Relaxed structures: amorphous SiO2/HfO2 with an oxide layer of 75% Ce and 25% Y

Each slab has the added oxide between SiO2 below and HfO2 above. Learned potentials melted, quenched and relaxed it. DFT then relaxed only its middle, for up to 12 steps.

A slab (Ce6Hf24O111Si24Y2), relaxed in r2SCAN:
167
Lattice="10.5 0 0 0 10.5 0 0 0 29" pbc="T T F"
O 4.412 6.795 5.095
O 7.144 5.593 5.196
O 6.762 8.245 5.235
O 9.366 8.758 5.243
O 7.743 0.365 5.429
O 1.712 7.989 5.425
O 1.966 5.513 5.631
Si 6.051 6.814 5.61
O 9.973 4.476 5.678
Si 2.872 6.86 5.816
Si 7.913 9.271 5.824
O 7.751 3.126 5.974
Si 8.308 4.665 6
O 5.55 1.588 6.105
Si 0.274 8.526 6.063
Si 7.18 1.645 6.304
Si 0.908 4.649 6.537
O 0.64 10.018 6.554
O 3.124 0.401 6.656
O 1.903 3.441 7.06
Si 4.538 0.977 7.223
O 5.881 6.712 7.222
O 10.245 7.582 7.263
O 8.402 5.485 7.397
O 3.268 7.054 7.394
Si 1.796 0.036 7.526
O 7.734 9.245 7.473
O 4.245 4.676 7.598
O 7.498 1.3 7.882
O 0.429 5.288 7.97
Si 4.544 6.226 7.98
Si 9.655 6.299 8.048
Si 3.195 3.532 8.072
O 5.365 10.351 8.073
O 4.045 2.17 8.181
O 1.057 1.199 8.42
Si 6.973 10.341 8.431
O 2.264 9.379 8.571
O 4.822 6.608 9.472
O 9.198 6.742 9.516
O 2.894 4.103 9.581
Si 0.52 1.131 9.972
O 7.051 9.886 9.997
O 8.867 4.194 10.205
Si 2.117 9.396 10.21
O 9.554 1.708 10.332
O 0.635 10.08 10.448
Si 8.667 5.728 10.633
O 1.572 1.981 10.846
Si 5.565 6.391 10.854
O 3.202 10.463 10.875
O 7.12 5.937 11.027
O 2.199 8.008 11.013
Si 3.522 4.082 11.081
O 4.056 2.545 11.323
Si 9.023 2.936 11.253
O 4.767 5.112 11.436
O 5.612 7.906 11.421
Si 6.766 9.138 11.439
Si 2.908 1.406 11.571
O 9.528 6.02 11.997
O 7.708 2.739 12.137
O 8.052 8.507 12.127
O 2.42 4.468 12.185
O 10.216 3.448 12.301
O 6.027 10.133 12.525
Si 10.05 4.849 13.074
Ce 2.065 7.458 13.114
O 2.61 1.402 13.171
O 3.704 9.143 13.585
Y 7.929 7.005 13.668
Si 5.279 9.531 13.833
O 0.733 5.612 13.872
O 3.72 6.301 13.997
Ce 6.796 3.332 14.103
O 8.773 4.85 14.081
O 4.741 3.37 14.226
Ce 2.614 3.642 14.227
O 5.919 8.066 14.292
O 1.06 8.719 14.391
O 6.301 5.697 14.634
Si 5.043 6.695 14.842
Ce 2.821 0.127 15.091
O 5.301 0.061 15.075
O 7.744 1.969 15.324
O 0.342 3.565 15.314
O 9.106 7.2 15.459
O 2.588 2.203 15.69
Hf 10.123 5.3 16.01
Y 9.97 1.733 16.147
O 0.919 0.043 16.238
O 8.85 10.065 16.157
O 4.56 7.01 16.339
Hf 10.403 8.641 16.279
O 1.112 6.824 16.367
O 8.325 4.732 16.827
O 3.197 9.388 16.917
Ce 7.039 0.352 16.97
Hf 2.828 7.296 17.395
Ce 7.298 6.846 17.689
O 8.574 1.931 17.839
O 0.381 4.704 17.848
O 6.286 8.897 17.911
O 6.009 2.038 17.958
O 5.903 5.118 18.029
O 3.063 5.272 17.985
O 9.203 7.949 17.986
O 0.707 1.812 18.121
O 1.091 8.766 18.101
O 3.257 1.831 18.162
Hf 2.1 0.13 18.302
Hf 7.41 3.633 18.443
Hf 2.119 3.516 18.454
O 8.235 5.703 19.182
O 3.696 7.389 19.199
O 8.903 10.339 19.443
Hf 4.624 5.39 19.537
O 3.657 10.321 19.534
Hf 9.8 1.594 19.595
Hf 4.774 1.797 19.598
Hf 10.178 8.783 19.589
Hf 5.128 8.886 19.629
Hf 10.069 5.148 19.664
O 8.866 3.388 19.841
O 3.613 3.61 19.845
O 0.901 0.01 20.035
O 6.052 7.035 20.044
O 6.079 0.148 20.113
O 6.112 3.515 20.087
O 0.938 3.566 20.103
O 0.513 6.933 20.083
O 4.909 1.77 21.746
O 10.163 1.768 21.722
O 4.908 5.269 21.745
O 10.162 5.267 21.722
O 4.908 8.768 21.746
O 10.162 8.768 21.722
O 2.191 1.762 21.931
O 7.436 1.771 21.93
O 2.19 5.264 21.929
O 7.435 5.268 21.93
O 2.191 8.764 21.932
O 7.434 8.77 21.932
Hf 1.077 0.013 22.21
Hf 6.321 0.02 22.227
Hf 1.077 3.513 22.207
Hf 6.321 3.519 22.228
Hf 1.076 7.014 22.207
Hf 6.321 7.018 22.227
Hf 3.656 1.762 23.329
Hf 8.913 1.768 23.31
Hf 3.655 5.263 23.327
Hf 8.913 5.267 23.309
Hf 3.657 8.763 23.329
Hf 8.912 8.768 23.31
O 4.952 0.017 23.702
O 7.765 0.021 23.745
O 10.204 0.018 23.678
O 2.509 3.513 23.745
O 4.952 3.517 23.703
O 7.767 3.52 23.746
O 10.207 3.515 23.678
O 2.508 7.012 23.745
O 4.952 7.014 23.702
O 7.766 7.018 23.744
O 10.206 7.018 23.677
O 2.508 0.013 23.75

A slab (Ce6Hf24O111Si24Y2), relaxed in r2SCAN:
167
Lattice="10.5 0 0 0 10.5 0 0 0 29" pbc="T T F"
O 4.008 6.889 5.047
O 0.987 2.714 5.185
O 1.86 5.415 5.173
O 1.375 8.033 5.231
O 0.278 0.039 5.378
O 5.607 4.732 5.417
O 6.736 7.254 5.432
Si 2.464 6.873 5.644
O 9.162 8.438 5.585
Si 5.41 6.345 5.741
O 5.872 1.86 5.768
Si 0.933 4.253 5.806
O 9.908 4.815 5.912
Si 0.179 8.973 5.884
Si 1.073 1.298 6.037
O 6.916 9.828 6.03
Si 6.163 3.413 6.234
Si 7.649 8.38 6.223
O 2.594 0.757 6.258
O 7.766 3.491 6.253
Si 6.219 0.589 6.765
Si 8.824 4.387 7.053
O 1.383 4.031 7.336
O 5.21 6.527 7.34
O 2.664 7.051 7.264
O 4.829 0.07 7.461
O 0.377 8.959 7.482
O 0.527 1.597 7.566
Si 3.307 0.58 7.713
O 5.564 3.476 7.735
O 8.032 5.595 7.732
O 7.77 8.082 7.833
O 7.292 1.156 7.877
Si 3.836 6.4 8.191
O 3.392 2.081 8.335
Si 0.557 3.048 8.315
O 9.531 3.603 8.293
O 3.46 4.846 8.313
Si 4.21 3.451 8.599
O 2.446 10.055 8.675
Si 7.962 6.817 8.803
Si 1.132 9.142 8.909
Si 7.324 0.975 9.499
O 4.072 7.263 9.497
O 1.322 7.681 9.562
O 9.307 6.915 9.686
O 6.705 6.757 9.815
O 8.529 0.01 9.947
O 0.975 2.797 9.856
O 5.933 0.379 10.064
O 7.652 2.412 10.154
O 4.641 3.542 10.179
O 0.866 5.288 10.218
O 0.443 9.912 10.168
Si 0.269 6.776 10.399
Si 5.312 7.181 10.531
Si 0.569 3.935 11.038
Si 9.639 10.259 11.092
O 5.377 8.577 11.283
O 9.474 3.929 11.35
Si 5.22 10.204 11.373
O 3.73 0.242 11.496
Si 8.046 3.205 11.49
Si 5.207 4.363 11.462
O 4.899 5.954 11.502
O 6.857 4.327 11.624
Y 1.984 1.413 11.826
O 10.253 1.009 11.96
O 0.175 7.062 11.983
O 1.515 3.507 12.22
O 9.036 9.283 12.231
O 6.136 0.039 12.675
O 4.699 3.724 12.835
O 7.922 2.384 12.89
Ce 9.534 7.655 13.71
O 2.019 1.287 14.008
Ce 9.417 0.826 14.162
Ce 6.454 3.595 14.185
Si 5.959 0.156 14.279
O 8.158 5.402 14.3
O 5.295 1.61 14.612
O 10.101 9.414 14.708
O 4.837 9.607 14.836
O 7.402 0.078 14.996
O 9.89 2.606 15.09
O 10.37 6.564 15.384
Ce 3.19 1.917 15.475
O 4.624 3.828 15.5
Ce 9.465 4.64 15.745
O 7.365 3.501 16.084
Ce 3.676 5.487 16.106
O 2.434 7.358 16.124
O 2.075 3.896 16.298
O 5.123 7.108 16.272
Hf 3.911 8.795 16.346
O 2.592 10.344 16.512
O 8.116 5.337 17.756
Hf 1.268 7.172 17.838
O 5.299 9.308 17.819
O 8.172 1.763 17.93
O 2.898 1.964 17.914
O 5.432 5.033 17.91
O 0.233 5.287 17.879
Y 6.738 7.09 17.919
O 0.288 8.966 17.922
O 7.965 8.96 17.902
O 5.621 1.846 17.971
O 0.431 1.87 18.056
Hf 6.946 3.519 18.072
Hf 1.621 0.17 18.283
Hf 6.972 0.181 18.289
Hf 1.646 3.63 18.314
O 2.76 5.667 18.328
O 2.822 8.409 18.456
Hf 4.278 1.901 19.476
Hf 9.489 1.861 19.506
Hf 9.401 5.394 19.47
Hf 9.395 8.852 19.46
O 8.327 3.62 19.627
Hf 4.341 5.207 19.557
Hf 4.312 9.037 19.587
O 3.093 0.188 19.694
O 8.307 7.105 19.677
O 8.317 0.113 19.814
O 3.094 3.592 19.767
O 0.406 7.109 19.837
O 5.274 7.138 19.813
O 0.342 0.102 19.972
O 5.654 0.139 19.981
O 5.631 3.582 19.982
O 0.339 3.653 19.964
O 4.448 1.868 21.637
O 9.698 1.871 21.626
O 4.447 5.367 21.637
O 9.701 5.373 21.623
O 4.444 8.875 21.638
O 9.698 8.882 21.623
O 1.729 1.872 21.828
O 6.976 1.869 21.831
O 1.73 5.369 21.825
O 6.976 5.372 21.823
O 1.727 8.874 21.83
O 6.973 8.872 21.824
Hf 0.613 0.124 22.111
Hf 5.859 0.121 22.12
Hf 0.615 3.62 22.108
Hf 5.862 3.62 22.117
Hf 0.617 7.121 22.106
Hf 5.861 7.121 22.118
Hf 3.199 1.869 23.223
Hf 8.453 1.87 23.213
Hf 3.198 5.367 23.221
Hf 8.452 5.372 23.208
Hf 3.197 8.871 23.224
Hf 8.451 8.872 23.209
O 2.052 0.122 23.644
O 4.495 0.12 23.599
O 7.305 0.119 23.642
O 9.747 0.124 23.586
O 2.051 3.621 23.644
O 4.496 3.616 23.593
O 7.306 3.624 23.639
O 9.746 3.623 23.579
O 2.054 7.118 23.639
O 4.496 7.119 23.593
O 7.307 7.123 23.637
O 9.749 7.124 23.576

A slab (Ce6Hf24O111Si24Y2), relaxed in r2SCAN:
167
Lattice="10.5 0 0 0 10.5 0 0 0 30" pbc="T T F"
O 7.545 0.778 5.498
O 10.329 0.141 5.614
O 1.851 8.677 5.726
O 4.796 1.503 5.842
O 2.401 5.958 5.944
O 2.276 0.732 5.992
O 6.737 3.185 6.01
Si 8.825 0.057 6.227
O 4.416 7.71 6.228
O 8.548 8.969 6.222
Si 6.364 1.635 6.255
Si 1.202 10.078 6.32
O 6.147 5.694 6.422
Si 2.773 7.508 6.38
O 2.776 3.269 6.502
Si 3.366 1.736 6.609
Si 2.027 4.667 6.912
O 0.393 4.509 6.958
Si 6.69 4.343 7.123
O 9.346 6.672 7.163
Si 5.548 6.995 7.184
Si 8.456 7.984 7.488
O 8.212 4.478 7.666
O 6.854 7.806 7.696
O 8.913 0.657 7.759
O 6.475 1.238 7.838
Si 9.656 5.201 7.774
O 0.888 9.844 7.91
O 2.497 7.604 7.979
O 3.584 1.217 8.125
O 5.593 3.934 8.265
O 2.55 5.073 8.4
O 4.798 6.534 8.544
Si 7.773 1.135 8.821
O 9.142 8.653 8.792
Si 3.217 6.475 8.89
Si 0.05 9.358 9.212
O 10.115 5.268 9.321
O 7.577 2.633 9.461
Si 3.746 1.225 9.711
Si 6.068 3.252 9.672
O 10.409 2.721 9.939
O 0.793 8.197 10.008
O 10.454 0.116 10.238
O 7.774 0.248 10.187
O 4.841 2.33 10.164
O 4.301 10.271 10.177
O 2.279 1.506 10.372
O 2.935 6.798 10.448
Si 10.337 4.255 10.559
Si 0.703 1.508 10.698
O 6.4 4.254 10.907
Si 1.866 7.822 11.127
O 9.031 4.554 11.541
O 1.055 4.339 11.58
O 2.558 9.15 11.721
Si 4.047 9.763 11.704
Si 7.597 3.944 11.96
Ce 8.549 0.38 12.28
O 0.279 1.532 12.273
O 5.06 8.66 12.308
O 7.964 2.424 12.374
O 1.023 7.238 12.352
O 4.033 0.642 12.589
O 6.537 0.229 13.176
O 7.064 4.706 13.328
Y 0.49 3.42 13.428
Si 5.193 1.031 13.65
O 5.504 2.607 13.704
O 8.556 9.142 13.748
O 2.76 5.936 13.822
Si 1.293 6.705 13.835
O 0.082 5.634 14.085
Ce 6.259 8.557 14.092
Si 6.131 3.901 14.434
O 2.181 3.562 14.8
O 4.798 4.675 14.931
Si 3.192 4.837 14.94
O 9.036 0.999 15.027
O 1.378 7.821 14.999
O 4.814 0.411 15.066
O 6.894 6.615 15.239
Ce 8.799 5.552 15.45
O 9.951 3.468 15.53
O 7.25 3.64 15.586
O 4.72 8.06 15.797
Hf 9.056 9.63 15.824
O 7.061 9.326 15.953
O 8.947 7.598 16.273
O 2.69 5.392 16.391
Hf 8.483 2.17 16.537
Ce 2.854 7.714 16.67
Hf 1.088 3.921 16.818
O 10.47 5.667 16.954
Y 4.816 0.465 17.179
O 2.464 2.496 17.31
Ce 6.547 7.505 17.305
O 0.136 9.229 17.345
O 8.528 0.299 17.489
O 6.53 2.044 17.471
O 3.005 9.728 17.673
O 9.87 2.782 17.972
Hf 10.05 7.358 17.988
O 7.985 5.767 18.17
O 5.841 9.404 18.328
O 4.614 7.015 18.361
O 1.562 7.448 18.61
O 4.728 4.059 18.666
O 1.578 4.533 18.733
O 8.328 8.189 18.898
Hf 2.915 2.9 19.159
Ce 1.452 9.989 19.176
O 4.5 1.55 19.261
Hf 6.132 2.675 19.281
Hf 8.031 10.132 19.397
O 1.325 1.686 19.676
O 7.925 1.734 19.755
Hf 9.877 2.38 19.936
Hf 4.794 5.561 19.974
O 10.102 6.708 20
Hf 4.835 8.577 20.008
Hf 1.555 5.993 20.143
Hf 8.137 6.105 20.122
O 6.294 6.984 20.236
O 9.894 10.36 20.205
O 6.654 4.441 20.449
O 9.895 4.245 20.539
O 3.344 6.897 20.478
O 3.162 9.622 20.478
O 3.086 4.425 20.618
O 6.477 9.712 20.613
O 1.327 2.954 22.189
O 4.828 2.954 22.187
O 8.33 2.956 22.185
O 1.32 8.205 22.182
O 4.829 8.204 22.182
O 8.339 8.206 22.182
O 1.327 0.232 22.376
O 4.828 0.229 22.378
O 8.33 0.232 22.373
O 1.325 5.48 22.378
O 4.826 5.479 22.379
O 8.327 5.482 22.374
Hf 3.074 4.365 22.672
Hf 6.577 4.365 22.669
Hf 10.075 4.363 22.669
Hf 3.075 9.618 22.665
Hf 6.58 9.617 22.663
Hf 10.078 9.613 22.667
Hf 1.327 1.698 23.771
Hf 4.828 1.701 23.768
Hf 8.33 1.699 23.767
Hf 1.324 6.952 23.766
Hf 4.827 6.951 23.765
Hf 8.329 6.951 23.765
O 3.077 2.994 24.144
O 6.579 2.993 24.14
O 10.073 2.991 24.143
O 3.073 8.245 24.133
O 6.58 8.244 24.133
O 10.078 8.243 24.145
O 10.077 0.548 24.194
O 3.077 0.552 24.192
O 6.579 0.552 24.192
O 3.076 5.805 24.194
O 6.577 5.804 24.192
O 10.074 5.8 24.194

A slab (Ce6Hf24O111Si24Y2), relaxed in r2SCAN:
167
Lattice="10.5 0 0 0 10.5 0 0 0 29" pbc="T T F"
O 3.939 5.173 5.111
O 6.318 6.711 5.088
O 1.421 1.264 5.342
O 8.316 8.392 5.267
O 9.181 1.003 5.408
O 1.202 4.577 5.406
O 3.978 0.631 5.543
O 0.269 9.429 5.543
O 8.992 4.563 5.605
O 10.44 6.802 5.614
O 5.67 9.144 5.575
O 6.534 1.057 5.767
Si 5.37 5.598 5.78
Si 6.825 8.054 5.849
Si 0.126 0.5 5.926
O 6.305 4.277 5.936
Si 2.709 4.539 5.999
Si 9.786 8.22 5.973
Si 10.389 5.257 6.087
Si 5.329 0.082 6.217
Si 2.78 1.459 6.211
O 3.137 3.019 6.296
Si 7.97 1.132 6.49
Si 7.769 4.099 6.595
O 8.038 2.604 7.125
O 4.993 6.322 7.18
O 2.613 5.385 7.383
O 0.086 0.824 7.538
O 7.034 8.044 7.478
O 9.595 8.329 7.588
O 8.042 10.459 7.601
O 2.591 0.856 7.712
O 10.423 5.112 7.722
O 5.168 0.045 7.84
O 7.86 4.992 7.944
Si 3.793 6.082 8.224
Si 8.206 8.943 8.167
Si 1.27 0.757 8.639
O 4.884 2.44 8.773
Si 9.235 4.966 8.814
Si 5.349 0.938 9.149
O 3.389 7.337 9.168
O 4.283 4.963 9.317
O 1.1 9.885 9.445
O 9.4 3.471 9.493
O 6.918 1.192 9.563
O 1.068 1.97 9.722
O 8.123 9.223 9.75
Si 4.746 3.572 9.932
O 9.35 5.967 10.037
Si 7.959 0.234 10.325
O 4.751 0.133 10.421
Si 10.223 2.506 10.487
O 9.266 1.14 10.587
O 6.126 3.746 10.784
Si 3.177 7.396 10.815
O 3.665 2.846 10.912
Si 1.031 9.376 10.966
O 2.082 6.339 11.294
O 10.35 8.398 11.328
O 2.546 8.875 11.273
O 4.607 7.624 11.604
O 7.34 0.056 11.811
Y 10.468 6.224 11.8
O 10.296 3.172 11.977
O 0.75 0.07 12.087
Ce 7.265 2.651 12.182
Ce 5.149 9.627 12.276
Si 3.789 2.302 12.415
O 3.075 0.86 12.816
O 5.3 1.83 12.785
O 2.977 3.447 13.18
Si 1.671 0.312 13.394
O 9.357 7.533 13.514
Ce 9.043 9.81 13.479
O 8.583 1.707 13.607
O 6.62 4.115 13.737
O 9.52 5.036 13.734
O 7.018 9.121 13.8
O 2.439 5.885 14.151
O 1.868 9.407 14.236
Hf 10.066 3.091 14.267
O 4.493 8.972 14.304
O 0.796 1.215 14.391
Si 2.64 4.315 14.492
Si 9.088 6.381 14.619
Hf 3.055 7.664 14.782
O 1.312 3.726 15.173
O 7.535 6.467 15.234
O 3.954 3.978 15.422
Ce 6.091 4.752 15.507
O 9.585 9.787 15.471
O 4.643 6.686 15.704
Ce 6.263 8.569 15.719
O 8.967 3.311 15.921
O 9.982 6.594 15.942
Y 1.135 10.052 16.293
O 2.492 8.025 16.61
O 7.184 10.168 16.593
O 1.766 1.443 17.266
Ce 3.293 2.961 17.436
O 4.917 1.635 17.51
O 5.151 4.947 17.631
O 2.576 5.055 17.707
O 5.046 8.381 17.676
O 10.38 8.624 17.708
O 9.717 1.299 17.813
Hf 9.303 6.643 17.805
Hf 3.823 6.69 17.802
Hf 9.019 3.313 17.928
O 10.397 4.84 17.865
Hf 8.733 10 17.873
O 7.86 5.212 18.152
O 7.801 8.027 18.179
O 7.249 2.875 18.824
O 2.016 10.166 19.054
Hf 0.844 1.363 19.197
Hf 5.865 1.371 19.211
O 7.31 10.381 19.239
O 2.05 3.076 19.334
Hf 6.208 4.689 19.274
Hf 1.254 4.977 19.278
O 2.34 6.925 19.286
Hf 6.125 8.63 19.302
Hf 1.061 8.529 19.378
O 5.179 6.634 19.627
O 10.043 3.104 19.745
O 10.207 6.699 19.676
O 4.88 3.182 19.762
O 10.036 10.118 19.781
O 4.859 10.152 19.798
O 0.801 1.407 21.393
O 6.051 1.407 21.395
O 0.801 4.916 21.391
O 6.051 4.912 21.395
O 0.803 8.414 21.392
O 6.052 8.413 21.395
O 3.524 1.417 21.589
O 8.773 1.418 21.589
O 3.524 4.916 21.59
O 8.773 4.917 21.587
O 3.524 8.416 21.588
O 8.775 8.415 21.588
Hf 4.638 3.167 21.882
Hf 9.887 3.168 21.878
Hf 4.639 6.668 21.879
Hf 9.889 6.666 21.876
Hf 4.64 10.166 21.878
Hf 9.89 10.166 21.876
Hf 2.053 1.413 22.978
Hf 7.304 1.414 22.979
Hf 2.053 4.915 22.977
Hf 7.304 4.915 22.98
Hf 2.053 8.415 22.977
Hf 7.305 8.415 22.979
O 0.761 3.167 23.347
O 0.76 6.668 23.349
O 0.76 10.166 23.349
O 3.201 3.165 23.405
O 6.011 3.165 23.353
O 8.452 3.167 23.405
O 3.201 6.665 23.403
O 6.011 6.669 23.351
O 8.453 6.664 23.404
O 3.201 10.165 23.402
O 6.011 10.167 23.351
O 8.452 10.165 23.402

A slab (Ce6Hf24O111Si24Y2), relaxed in r2SCAN:
167
Lattice="10.5 0 0 0 10.5 0 0 0 30" pbc="T T F"
O 1.486 5.811 5.427
O 1.448 0.438 5.721
O 2.027 2.975 5.683
O 0.643 8.482 5.784
O 9.312 0.175 6.102
O 3.98 1.221 6.098
Si 1.259 4.335 6.14
O 10.128 4.132 6.18
O 6.756 0.891 6.264
Si 1.515 7.2 6.336
O 5.111 9.277 6.345
Si 0.287 9.986 6.343
Si 2.407 1.551 6.417
O 3.102 7.544 6.55
Si 5.26 0.381 6.669
Si 8.188 0.898 7.076
Si 4.492 8.036 7.228
O 8.543 2.497 7.403
Si 9.067 4.085 7.435
O 7.865 5.227 7.357
O 5.612 6.841 7.424
O 1.867 4.511 7.644
O 0.76 6.857 7.742
O 2.063 1.444 8.047
O 0.387 9.993 7.966
Si 6.961 6.324 8.222
O 5.217 0.581 8.27
O 8.077 10.421 8.421
Si 0.943 5.465 8.564
O 10.018 4.666 8.686
O 7.754 7.709 8.655
O 4.125 8.691 8.685
Si 0.948 0.635 8.967
Si 7.687 9.161 9.363
Si 4.861 9.972 9.378
O 6.537 5.551 9.586
O 1.712 5.818 9.943
O 1.7 9.971 9.881
O 6.217 9.376 10.007
O 0.298 1.553 10.125
O 4.114 0.3 10.548
O 4.891 2.913 10.551
O 8.682 9.192 10.586
Si 4.068 1.743 11.291
Ce 6.178 4.396 11.319
Si 2.337 6.375 11.333
Si 1.479 9.23 11.283
O 2.623 8.041 11.404
O 2.52 2.215 11.506
Si 1.018 1.599 11.639
O 0.22 8.293 11.606
O 3.849 5.89 11.732
O 8.002 3.423 11.946
Si 9.13 8.379 11.909
O 1.321 0.076 12.268
O 8.456 6.98 12.259
O 0.039 2.512 12.523
O 1.261 5.937 12.476
O 4.852 1.597 12.733
Si 9.047 2.914 13.108
O 8.943 9.459 13.1
O 4.138 9.626 13.224
O 5.888 4.945 13.492
Ce 4.474 7.336 13.464
Si 5.087 0.346 13.735
O 8.495 1.527 13.757
O 6.606 10.322 13.868
Si 1.231 6.283 14.071
Si 8.239 10.492 14.085
O 6.43 7.511 14.197
O 9.053 4.036 14.271
Y 8.265 6.117 14.282
O 2.389 7.435 14.277
O 10.354 6.881 14.697
O 1.651 4.934 14.845
O 0.548 9.89 14.913
Ce 2.451 9.96 14.985
Si 5.536 4.655 15.072
O 4.581 0.645 15.251
O 4.705 3.289 15.416
O 4.309 5.714 15.431
O 4.362 8.449 15.536
O 8.442 9.912 15.592
O 2.245 1.902 15.704
O 6.93 4.884 15.842
O 9.985 2.031 16.011
Ce 6.505 8.749 16.048
Hf 2.854 4.025 16.091
Y 10.141 8.492 16.354
O 8.212 7.218 16.464
O 6.803 2.167 16.558
Si 0.926 1.862 16.677
Ce 8.439 3.275 16.726
O 2.026 8.638 16.763
Hf 3.594 7.22 16.979
Hf 4.923 1.714 17.051
O 1.194 3.342 17.391
O 5.981 10.314 17.426
O 5.631 7.205 17.501
O 0.916 0.559 17.63
O 2.703 5.502 17.566
O 3.824 3.27 17.895
O 8.949 4.993 18.271
Hf 7.44 6.514 18.314
O 3.475 0.597 18.352
O 0.241 8.27 18.539
O 8.686 1.357 18.587
O 6.445 4.716 18.613
O 3.447 8.222 18.73
O 7.976 8.633 18.705
Hf 1.907 9.661 18.752
Hf 7.135 0.135 19.025
O 5.816 1.794 19.131
Hf 2.121 3.995 19.099
O 1.018 5.446 19.811
O 0.576 2.919 19.883
Hf 4.26 1.079 20.141
Hf 9.739 4.729 20.13
O 6.176 6.838 20.058
Hf 9.539 8.517 20.07
Hf 9.851 1.392 20.193
Ce 5.229 4.811 20.152
O 0.465 10.149 20.185
Hf 4.678 8.162 20.276
O 5.672 9.971 20.289
O 8.797 6.575 20.478
O 3.376 3.019 20.57
O 8.593 3.055 20.735
O 3.662 6.368 20.67
O 3.119 9.904 20.666
O 8.444 10.195 20.689
O 4.487 1.265 22.322
O 9.734 1.274 22.31
O 4.491 4.767 22.32
O 9.736 4.772 22.314
O 4.491 8.259 22.325
O 9.739 8.269 22.315
O 1.96 1.26 22.506
O 7.207 1.275 22.514
O 1.961 4.759 22.508
O 7.209 4.777 22.519
O 1.965 8.258 22.513
O 7.209 8.271 22.517
Hf 3.077 3.011 22.799
Hf 8.322 3.024 22.799
Hf 3.079 6.508 22.803
Hf 8.324 6.523 22.803
Hf 3.077 10.011 22.804
Hf 8.322 10.024 22.797
Hf 0.487 1.262 23.894
Hf 5.739 1.27 23.908
Hf 0.488 4.76 23.897
Hf 5.738 4.77 23.91
Hf 0.489 8.26 23.898
Hf 5.74 8.267 23.912
O 1.636 3.008 24.321
O 4.444 3.019 24.277
O 6.887 3.021 24.33
O 9.695 3.02 24.27
O 1.633 6.507 24.322
O 4.441 6.511 24.285
O 6.886 6.523 24.335
O 9.693 6.518 24.276
O 1.632 10.01 24.322
O 4.441 10.017 24.283
O 6.884 10.021 24.327
O 9.691 10.024 24.268
